Relaxed structures: Fm-3m NbC(100) on Im-3m Mo(100)

1 cell of NbC(100) on 1 of Mo(100), with [01-1] along [001]; the film is strained by −0.5% and −0.5% in the plane and +0.4% along its normal. The learned potential PET-MAD placed the film on the substrate, for up to three pairs of terminations. DFT then relaxed up to 6 Å on each side of the interface, with the rest of the substrate held and the rest of the film rigid, and the same atoms of each slab alone.

The interface (6 C, 8 Mo and 6 Nb atoms), relaxed in r2SCAN+rVV10:
20
Lattice="3.1488 0 0 0 3.1488 0 0 0 38.4" pbc="T T F"
Mo 1.584 1.579 7.162
Mo 0.003 0 8.515
Mo 1.577 1.576 10.175
Mo 0 0 11.708
Mo 1.574 1.575 13.308
Mo 3.148 0.001 14.836
Mo 1.573 1.575 16.436
Mo 3.147 0.001 17.907
C 3.146 0.001 19.988
Nb 1.571 1.576 19.976
Nb 3.146 0.002 22.17
C 1.571 1.576 22.178
C 3.145 0 24.428
Nb 1.57 1.574 24.456
Nb 3.146 0.003 26.664
C 1.572 1.577 26.664
C 0 0.003 28.917
Nb 1.574 1.577 28.864
Nb 0.002 0.006 30.985
C 1.576 1.578 31.207

The strained slab of Fm-3m NbC(100) alone (6 C and 6 Nb atoms), relaxed in r2SCAN+rVV10:
12
Lattice="3.1488 0 0 0 3.1488 0 0 0 25.6" pbc="T T F"
C 3.143 0.003 7.173
Nb 1.568 1.577 7.369
C 1.568 1.577 9.435
Nb 3.141 0.003 9.521
C 3.133 0.004 11.724
Nb 1.559 1.578 11.658
Nb 3.145 0.003 13.932
C 1.57 1.577 13.932
Nb 1.572 1.577 16.132
C 3.147 0.003 16.185
Nb 0 0.006 18.254
C 1.574 1.578 18.475
